Relaxed structures: Pmmn CrSBr(001) on P-3m1 MgCl2(0001)

4 cells of CrSBr(001) on 6 of MgCl2(0001), with [100] along [11-20]; the film is strained by +2.5% and −1.1% in the plane and −0.8% along its normal. The learned potential PET-MAD placed the film on the substrate, for up to three pairs of terminations. DFT then relaxed up to 6 Å on each side of the interface, with the rest of the substrate held and the rest of the film rigid, and the same atoms of each slab alone.

The interface (24 Br, 48 Cl, 24 Cr, 24 Mg and 24 S atoms), relaxed in r2SCAN+rVV10:
144
Lattice="3.6148 0 0 0 18.7829 0 0 0 60.48" pbc="T T F"
Cl 1.804 1.04 7.753
Cl 3.611 4.17 7.753
Cl 1.804 7.301 7.753
Cl 3.611 10.431 7.753
Cl 1.804 13.562 7.753
Cl 3.611 16.692 7.753
Mg 1.801 3.126 9.131
Mg 3.608 6.256 9.131
Mg 1.801 9.387 9.131
Mg 3.608 12.517 9.131
Mg 1.801 15.648 9.131
Mg 3.608 18.778 9.131
Cl 3.61 2.082 10.496
Cl 1.803 5.213 10.496
Cl 3.61 8.343 10.496
Cl 1.803 11.474 10.496
Cl 3.61 14.604 10.496
Cl 1.803 17.735 10.496
Cl 1.807 1.044 13.589
Cl 0 4.174 13.589
Cl 1.807 7.304 13.589
Cl 0 10.435 13.589
Cl 1.807 13.565 13.589
Cl 0 16.696 13.589
Mg 0 0 14.955
Mg 1.807 3.131 14.955
Mg 0 6.261 14.955
Mg 1.807 9.391 14.955
Mg 0 12.522 14.955
Mg 1.807 15.652 14.955
Cl 0 2.087 16.321
Cl 1.807 5.218 16.321
Cl 0 8.348 16.321
Cl 1.807 11.478 16.321
Cl 0 14.609 16.321
Cl 1.807 17.739 16.321
Cl 1.807 1.044 19.434
Cl 0 4.174 19.434
Cl 1.807 7.304 19.434
Cl 0 10.435 19.434
Cl 1.807 13.565 19.434
Cl 0 16.696 19.434
Mg 0 0 20.8
Mg 1.807 3.131 20.8
Mg 0 6.261 20.8
Mg 1.807 9.391 20.8
Mg 0 12.522 20.8
Mg 1.807 15.652 20.8
Cl 0 2.087 22.166
Cl 1.807 5.218 22.166
Cl 0 8.348 22.166
Cl 1.807 11.478 22.166
Cl 0 14.609 22.166
Cl 1.807 17.739 22.166
Cl 3.606 4.177 25.23
Cl 1.798 7.323 25.243
Cl 1.816 13.572 25.23
Cl 0.012 16.712 25.247
Cl 1.811 1.039 25.26
Cl 3.609 10.434 25.256
Mg 0.005 0.005 26.642
Mg 1.804 3.134 26.604
Mg 3.6 6.27 26.6
Mg 1.801 9.399 26.639
Mg 0.002 12.529 26.602
Mg 1.823 15.661 26.605
Cl 0.006 2.104 27.992
Cl 1.785 5.222 27.961
Cl 3.608 8.346 28.006
Cl 1.801 11.499 27.988
Cl 0.024 14.613 27.967
Cl 1.813 17.736 28.01
Br 2.635 0.851 31.376
Br 2.653 5.553 31.383
Br 2.644 10.24 31.374
Br 2.627 14.943 31.379
Cr 0.832 0.854 33.136
Cr 0.835 5.551 33.14
Cr 0.833 10.245 33.134
Cr 0.831 14.941 33.137
S 0.833 3.202 33.56
S 0.834 7.898 33.56
S 0.832 12.593 33.559
S 0.831 17.289 33.56
S 2.639 0.854 34.731
S 2.641 5.55 34.734
S 2.64 10.246 34.729
S 2.639 14.941 34.732
Cr 2.64 3.202 35.155
Cr 2.64 7.898 35.155
Cr 2.639 12.593 35.154
Cr 2.639 17.289 35.155
Br 0.832 3.202 36.909
Br 0.832 7.898 36.909
Br 0.832 12.593 36.909
Br 0.832 17.289 36.909
Br 2.64 0.854 39.292
Br 2.64 5.55 39.292
Br 2.64 10.245 39.292
Br 2.64 14.941 39.292
Cr 0.832 0.854 41.055
Cr 0.832 5.55 41.055
Cr 0.832 10.245 41.055
Cr 0.832 14.941 41.055
S 0.832 3.202 41.456
S 0.832 7.898 41.456
S 0.832 12.593 41.456
S 0.832 17.289 41.456
S 2.64 0.854 42.654
S 2.64 5.55 42.654
S 2.64 10.245 42.654
S 2.64 14.941 42.654
Cr 2.64 3.202 43.055
Cr 2.64 7.898 43.055
Cr 2.64 12.593 43.055
Cr 2.64 17.289 43.055
Br 0.832 3.202 44.818
Br 0.832 7.898 44.818
Br 0.832 12.593 44.818
Br 0.832 17.289 44.818
Br 2.64 0.854 47.201
Br 2.64 5.55 47.201
Br 2.64 10.245 47.201
Br 2.64 14.941 47.201
Cr 0.832 0.854 48.964
Cr 0.832 5.55 48.964
Cr 0.832 10.245 48.964
Cr 0.832 14.941 48.964
S 0.832 3.202 49.365
S 0.832 7.898 49.365
S 0.832 12.593 49.365
S 0.832 17.289 49.365
S 2.64 0.854 50.563
S 2.64 5.55 50.563
S 2.64 10.245 50.563
S 2.64 14.941 50.563
Cr 2.64 3.202 50.964
Cr 2.64 7.898 50.964
Cr 2.64 12.593 50.964
Cr 2.64 17.289 50.964
Br 0.832 3.202 52.727
Br 0.832 7.898 52.727
Br 0.832 12.593 52.727
Br 0.832 17.289 52.727

The strained slab of Pmmn CrSBr(001) alone (24 Br, 24 Cr and 24 S atoms), relaxed in r2SCAN+rVV10:
72
Lattice="3.6148 0 0 0 18.7829 0 0 0 34.56" pbc="T T F"
Br 2.639 0.855 6.602
Br 2.639 5.551 6.602
Br 2.639 10.246 6.602
Br 2.639 14.942 6.602
Cr 0.832 0.855 8.362
Cr 0.832 5.551 8.362
Cr 0.832 10.246 8.362
Cr 0.832 14.942 8.362
S 0.832 3.203 8.787
S 0.832 7.898 8.787
S 0.832 12.594 8.787
S 0.832 17.29 8.787
S 2.639 0.855 9.958
S 2.639 5.55 9.958
S 2.639 10.246 9.958
S 2.639 14.942 9.958
Cr 2.639 3.202 10.38
Cr 2.639 7.898 10.38
Cr 2.639 12.594 10.38
Cr 2.639 17.29 10.38
Br 0.832 3.202 12.134
Br 0.832 7.898 12.134
Br 0.832 12.593 12.134
Br 0.832 17.289 12.134
Br 2.639 0.854 14.517
Br 2.639 5.55 14.517
Br 2.639 10.245 14.517
Br 2.639 14.941 14.517
Cr 0.832 0.854 16.28
Cr 0.832 5.55 16.28
Cr 0.832 10.245 16.28
Cr 0.832 14.941 16.28
S 0.832 3.202 16.681
S 0.832 7.898 16.681
S 0.832 12.593 16.681
S 0.832 17.289 16.681
S 2.639 0.854 17.879
S 2.639 5.55 17.879
S 2.639 10.245 17.879
S 2.639 14.941 17.879
Cr 2.639 3.202 18.28
Cr 2.639 7.898 18.28
Cr 2.639 12.593 18.28
Cr 2.639 17.289 18.28
Br 0.832 3.202 20.043
Br 0.832 7.898 20.043
Br 0.832 12.593 20.043
Br 0.832 17.289 20.043
Br 2.639 0.854 22.426
Br 2.639 5.55 22.426
Br 2.639 10.245 22.426
Br 2.639 14.941 22.426
Cr 0.832 0.854 24.189
Cr 0.832 5.55 24.189
Cr 0.832 10.245 24.189
Cr 0.832 14.941 24.189
S 0.832 3.202 24.59
S 0.832 7.898 24.59
S 0.832 12.593 24.59
S 0.832 17.289 24.59
S 2.639 0.854 25.788
S 2.639 5.55 25.788
S 2.639 10.245 25.788
S 2.639 14.941 25.788
Cr 2.639 3.202 26.189
Cr 2.639 7.898 26.189
Cr 2.639 12.593 26.189
Cr 2.639 17.289 26.189
Br 0.832 3.202 27.952
Br 0.832 7.898 27.952
Br 0.832 12.593 27.952
Br 0.832 17.289 27.952
